Relaxed surfaces of RhScGa2O6 (P-3m1)

Miller indices refer to the conventional cell with roughly a = 3.2 Å, c = 11.9 Å. A slab's termination, or an adsorbate's site, needn't be the most stable one. Unless it was free, the lattice is the bulk crystal's, which may come from another functional.

A (0001) slab (2 Ga, 6 O, 1 Rh and 1 Sc atoms), relaxed in r2SCAN with the first 4 atoms held:
10
Lattice="3.2306 0 0 -1.6153 2.7978 0 0 0 24.7688" pbc="T T F"
Sc 0 0 10.435
O 1.615 0.933 11.451
O 0 0 13.407
Ga 1.615 0.933 13.42
O 0 0 7.017
Ga 0 1.865 7.424
O 0 1.865 9.343
O 1.615 0.933 15.371
Rh 0 0 16.346
O 0 1.865 17.182

A (10-11) slab (16 Ga, 48 O, 8 Rh and 8 Sc atoms), relaxed in r2SCAN:
80
Lattice="6.4612 0 0 1.6153 12.1996 0 0 0 25.7928" pbc="T T F"
Rh 6.458 0.513 8.035
O 6.461 2.569 7.996
O 1.67 7.171 8.019
O 3.232 3.349 8.112
O 4.771 7.189 8.087
O 1.677 0.717 8.729
O 4.779 0.721 8.729
Ga 1.63 8.875 8.728
Sc 3.227 5.833 8.768
Ga 4.803 8.865 8.842
Ga 1.637 2.885 8.852
Ga 4.825 2.886 8.858
O 1.594 10.742 8.916
Sc 6.464 6.26 8.955
O 4.854 10.676 9.124
O 1.454 4.795 9.344
O 5.006 4.794 9.347
O 6.488 8.476 9.628
O 3.172 8.648 9.695
Rh 3.277 11.505 10.161
Rh 6.415 11.507 10.154
O 1.62 2.462 10.745
O 4.844 2.452 10.752
O 3.227 6.282 10.811
O 6.464 6.36 11.005
O 6.464 0.079 11.243
O 3.228 0.056 11.255
Sc 1.603 5.025 11.498
Sc 4.858 5.036 11.5
Ga 3.217 8.184 11.465
Ga 6.466 8.247 11.506
Ga 6.466 2.046 11.616
Ga 3.228 2.078 11.613
O 3.23 10.184 11.82
O 6.463 10.176 11.798
O 6.461 3.936 12.24
O 3.23 3.958 12.235
O 1.629 8.028 12.379
O 4.823 8.025 12.351
Rh 1.626 10.926 12.885
Rh 4.835 10.907 12.908
O 3.216 1.605 13.414
O 6.484 1.608 13.442
O 1.616 5.675 13.558
O 4.846 5.697 13.552
O 3.231 11.649 13.973
O 6.459 11.657 13.994
Ga 1.618 7.555 14.18
Ga 4.841 7.587 14.177
Ga 1.629 1.449 14.328
Ga 4.841 1.386 14.287
Sc 3.243 4.608 14.295
Sc 6.449 4.597 14.293
O 1.618 9.577 14.537
O 4.843 9.554 14.55
O 4.843 3.273 14.788
O 1.619 3.351 14.982
O 3.226 7.171 15.047
O 6.463 7.181 15.041
Rh 3.184 10.328 15.632
Rh 6.507 10.326 15.639
O 1.674 0.986 16.098
O 4.819 1.157 16.165
O 3.392 4.838 16.448
O 6.301 4.839 16.446
O 1.607 11.157 16.668
Sc 4.843 3.373 16.838
Ga 3.209 6.748 16.941
Ga 6.482 6.747 16.934
O 4.867 11.09 16.876
Ga 6.504 0.768 16.951
Sc 1.619 3.8 17.025
Ga 3.216 0.758 17.065
O 3.169 8.916 17.063
O 6.528 8.912 17.064
O 6.536 2.444 17.706
O 1.614 6.284 17.681
O 3.176 2.462 17.773
O 4.846 7.064 17.797
Rh 4.849 9.12 17.758

A (10-10) slab (8 Ga, 24 O, 4 Rh and 4 Sc atoms), relaxed in r2SCAN with the first 14 atoms held:
40
Lattice="3.2306 0 0 0 11.8745 0 0 0 25.1585" pbc="T T F"
Rh 0 0 11.18
O 0 2.965 11.18
Sc 0 5.937 11.18
O 0 8.909 11.18
O 1.615 0.946 12.113
Ga 1.615 2.952 12.113
O 1.615 4.922 12.113
O 0 6.953 13.046
Ga 0 8.922 13.046
O 0 10.928 13.046
Rh 1.615 0 13.978
O 1.615 2.965 13.978
Sc 1.615 5.937 13.978
O 1.615 8.909 13.978
O 0 7.128 7.262
Ga 0 8.949 7.584
O 0 10.809 7.557
O 1.615 2.968 8.41
Sc 1.615 6.247 8.373
O 1.615 8.763 8.502
Rh 1.615 11.768 8.484
Ga 0 3.053 9.201
O 0 5.143 9.18
O 0 0.876 9.327
O 1.615 6.972 10.308
Ga 1.615 8.915 10.326
O 1.615 10.91 10.277
Ga 0 2.96 14.832
O 0 0.965 14.882
O 0 4.902 14.851
O 1.615 10.999 15.832
O 1.615 6.731 15.978
Ga 1.615 8.821 15.958
Rh 0 0.107 16.674
O 0 3.112 16.657
O 0 8.906 16.748
Sc 0 5.628 16.785
O 1.615 1.066 17.601
Ga 1.615 2.925 17.575
O 1.615 4.747 17.896

A (10-12) slab (10 Ga, 30 O, 5 Rh and 5 Sc atoms), relaxed in r2SCAN:
50
Lattice="3.2306 0 0 0 13.1268 0 0 0 27.5571" pbc="T T F"
O 0 2.308 7.512
O 1.615 6.942 8.12
Ga 1.615 2.608 8.22
O 0 10.103 8.186
Sc 0 5.848 8.846
Rh 1.615 11.272 8.879
O 1.615 4.353 9.001
Ga 1.615 8.563 9.029
O 1.615 1.471 9.832
O 0 12.204 9.903
O 0 7.877 9.955
O 1.615 10.034 10.343
Ga 0 1.003 10.632
O 0 5.474 10.877
Sc 1.615 4.11 11.168
Rh 0 10.67 11.388
O 0 2.841 11.6
Ga 0 7.245 11.714
O 0 0.305 12.409
O 1.615 11.216 12.547
O 1.615 6.859 12.566
O 0 9.05 12.596
O 1.615 4.287 13.347
Ga 1.615 13.087 13.314
Sc 0 2.986 13.779
Rh 1.615 9.549 13.779
O 1.615 1.684 14.21
Ga 1.615 6.011 14.243
O 1.615 7.882 15.01
O 0 10.048 14.961
O 1.615 12.239 14.991
O 0 5.666 15.148
Ga 0 11.853 15.843
O 0 3.13 15.957
Rh 0 8.428 16.169
Sc 1.615 1.861 16.389
O 0 0.497 16.68
Ga 0 4.968 16.925
O 1.615 9.064 17.214
O 0 11.221 17.602
O 1.615 4.5 17.725
O 0 6.894 17.654
Ga 1.615 10.535 18.528
O 1.615 1.618 18.556
Sc 0 0.123 18.711
Rh 1.615 7.826 18.678
Ga 1.615 3.363 19.337
O 0 8.995 19.371
O 1.615 12.156 19.437
O 0 3.663 20.045
